Relaxed surfaces of HfZr4N (C2/c)

Miller indices refer to the conventional cell with roughly a = 14.3 Å, b = 5.7 Å, c = 6.1 Å, beta = 104.4°. A slab's termination, or an adsorbate's site, needn't be the most stable one. Unless it was free, the lattice is the bulk crystal's, which may come from another functional.

A (100) slab (8 Hf, 8 N and 32 Zr atoms), relaxed in RPBE:
48
Lattice="6.1682 0 0 0 11.3871 0 0 0 28.9137" pbc="T T F"
Hf 4.665 0.433 7.756
Hf 1.581 10.954 7.756
Zr 2.457 2.217 8.935
Zr 5.541 9.17 8.935
Zr 5.5 3.28 8.987
Zr 2.416 8.107 8.987
Zr 0.249 0.457 10.385
Zr 3.319 5.255 10.358
Zr 0.235 6.132 10.358
Zr 3.333 10.93 10.385
N 5.285 4.278 10.928
N 2.201 7.109 10.928
N 2.222 1.438 11.025
N 5.306 9.949 11.025
Zr 4.166 2.424 11.634
Zr 1.078 3.287 11.61
Zr 4.162 8.1 11.61
Zr 1.082 8.964 11.634
Zr 5.05 5.181 13.024
Zr 1.966 6.206 13.024
Zr 1.975 0.538 13.068
Zr 5.059 10.849 13.068
Hf 5.924 2.375 14.457
Hf 2.84 3.358 14.457
Hf 5.924 8.029 14.457
Hf 2.84 9.012 14.457
Zr 3.706 0.538 15.846
Zr 0.622 10.849 15.846
Zr 0.63 5.181 15.889
Zr 3.715 6.206 15.889
Zr 1.515 2.424 17.28
Zr 4.603 3.287 17.304
Zr 1.519 8.1 17.304
Zr 4.599 8.964 17.28
N 3.458 1.438 17.888
N 0.374 9.949 17.888
N 0.396 4.278 17.985
N 3.48 7.109 17.985
Zr 5.431 0.457 18.528
Zr 2.347 10.93 18.528
Zr 2.362 5.255 18.556
Zr 5.446 6.132 18.556
Zr 0.18 3.28 19.927
Zr 3.264 8.107 19.927
Zr 3.223 2.217 19.979
Zr 0.139 9.17 19.979
Hf 1.016 0.433 21.158
Hf 4.1 10.954 21.158

A (100) slab with H added as an adsorbate (1 H, 8 Hf, 8 N and 32 Zr atoms), relaxed in RPBE with the first 26 atoms held:
49
Lattice="6.1682 0 0 0 11.3871 0 0 0 28.9137" pbc="T T F"
Hf 4.665 0.433 6.506
Hf 1.581 10.954 6.506
Zr 2.457 2.217 7.685
Zr 5.5 3.28 7.737
Zr 2.416 8.107 7.737
Zr 5.541 9.17 7.685
Zr 0.249 0.457 9.135
Zr 3.319 5.255 9.108
Zr 0.235 6.132 9.108
Zr 3.333 10.93 9.135
N 5.285 4.278 9.678
N 2.201 7.109 9.678
N 2.222 1.438 9.775
N 5.306 9.949 9.775
Zr 4.166 2.424 10.384
Zr 1.078 3.287 10.36
Zr 4.162 8.1 10.36
Zr 1.082 8.964 10.384
Zr 1.975 0.538 11.818
Zr 5.05 5.181 11.774
Zr 1.966 6.206 11.774
Zr 5.059 10.849 11.818
Hf 5.924 2.375 13.207
Hf 2.84 3.358 13.207
Hf 5.924 8.029 13.207
Hf 2.84 9.012 13.207
Zr 3.705 0.535 14.599
Zr 0.627 5.175 14.632
Zr 3.717 6.212 14.633
Zr 0.617 10.848 14.605
Zr 1.51 2.418 16.031
Zr 4.598 3.284 16.047
Zr 1.52 8.099 16.046
Zr 4.601 8.966 16.038
N 3.454 1.431 16.64
N 0.39 4.276 16.724
N 3.469 7.103 16.738
N 0.385 9.94 16.657
Zr 5.436 0.461 17.285
Zr 2.356 5.248 17.296
Zr 5.44 6.127 17.291
Zr 2.354 10.93 17.297
Zr 3.21 2.258 18.715
Zr 0.157 3.301 18.674
Zr 3.276 8.094 18.676
Zr 0.151 9.165 18.739
Hf 1.009 0.472 19.914
Hf 4.12 10.966 19.911
H 4.611 8.951 20.108

A (100) slab with H added as an adsorbate (1 H, 8 Hf, 8 N and 32 Zr atoms), relaxed in RPBE with the first 26 atoms held:
49
Lattice="6.1682 0 0 0 11.3871 0 0 0 28.9137" pbc="T T F"
Hf 4.665 0.433 6.506
Hf 1.581 10.954 6.506
Zr 2.457 2.217 7.685
Zr 5.5 3.28 7.737
Zr 2.416 8.107 7.737
Zr 5.541 9.17 7.685
Zr 0.249 0.457 9.135
Zr 3.319 5.255 9.108
Zr 0.235 6.132 9.108
Zr 3.333 10.93 9.135
N 5.285 4.278 9.678
N 2.201 7.109 9.678
N 2.222 1.438 9.775
N 5.306 9.949 9.775
Zr 4.166 2.424 10.384
Zr 1.078 3.287 10.36
Zr 4.162 8.1 10.36
Zr 1.082 8.964 10.384
Zr 1.975 0.538 11.818
Zr 5.05 5.181 11.774
Zr 1.966 6.206 11.774
Zr 5.059 10.849 11.818
Hf 5.924 2.375 13.207
Hf 2.84 3.358 13.207
Hf 5.924 8.029 13.207
Hf 2.84 9.012 13.207
Zr 3.701 0.533 14.608
Zr 0.631 5.177 14.632
Zr 3.711 6.208 14.633
Zr 0.619 10.852 14.601
Zr 1.511 2.416 16.029
Zr 4.601 3.287 16.044
Zr 4.6 8.963 16.035
Zr 1.522 8.102 16.052
N 0.372 9.944 16.644
N 3.454 1.45 16.661
N 0.393 4.278 16.726
N 3.48 7.108 16.724
Zr 5.423 0.45 17.296
Zr 2.36 5.253 17.299
Zr 5.441 6.13 17.293
Zr 2.339 10.931 17.291
Zr 0.171 3.298 18.665
Zr 3.279 8.102 18.679
Zr 0.144 9.141 18.734
Zr 3.208 2.223 18.751
Hf 1.001 0.473 19.901
Hf 4.104 10.949 19.926
H 2.894 1.149 20.613

A (100) slab with H added as an adsorbate (1 H, 8 Hf, 8 N and 32 Zr atoms), relaxed in RPBE with the first 26 atoms held:
49
Lattice="6.1682 0 0 0 11.3871 0 0 0 28.9137" pbc="T T F"
Hf 4.665 0.433 6.506
Hf 1.581 10.954 6.506
Zr 2.457 2.217 7.685
Zr 5.5 3.28 7.737
Zr 2.416 8.107 7.737
Zr 5.541 9.17 7.685
Zr 0.249 0.457 9.135
Zr 3.319 5.255 9.108
Zr 0.235 6.132 9.108
Zr 3.333 10.93 9.135
N 5.285 4.278 9.678
N 2.201 7.109 9.678
N 2.222 1.438 9.775
N 5.306 9.949 9.775
Zr 4.166 2.424 10.384
Zr 1.078 3.287 10.36
Zr 4.162 8.1 10.36
Zr 1.082 8.964 10.384
Zr 1.975 0.538 11.818
Zr 5.05 5.181 11.774
Zr 1.966 6.206 11.774
Zr 5.059 10.849 11.818
Hf 5.924 2.375 13.207
Hf 2.84 3.358 13.207
Hf 5.924 8.029 13.207
Hf 2.84 9.012 13.207
Zr 3.702 0.532 14.607
Zr 0.63 5.183 14.635
Zr 3.711 6.203 14.636
Zr 0.623 10.857 14.608
Zr 1.522 2.426 16.023
Zr 4.608 3.283 16.05
Zr 4.604 8.965 16.026
Zr 1.532 8.105 16.054
N 3.462 1.44 16.649
N 0.377 9.95 16.647
N 0.398 4.277 16.735
N 3.485 7.108 16.729
Zr 5.421 0.455 17.299
Zr 2.359 5.254 17.307
Zr 5.442 6.13 17.296
Zr 2.344 10.936 17.299
Zr 3.199 2.262 18.719
Zr 0.181 3.267 18.667
Zr 3.286 8.113 18.675
Zr 0.138 9.128 18.708
Hf 0.956 0.384 19.978
Hf 4.17 11.009 19.983
H 5.587 0.205 21.306
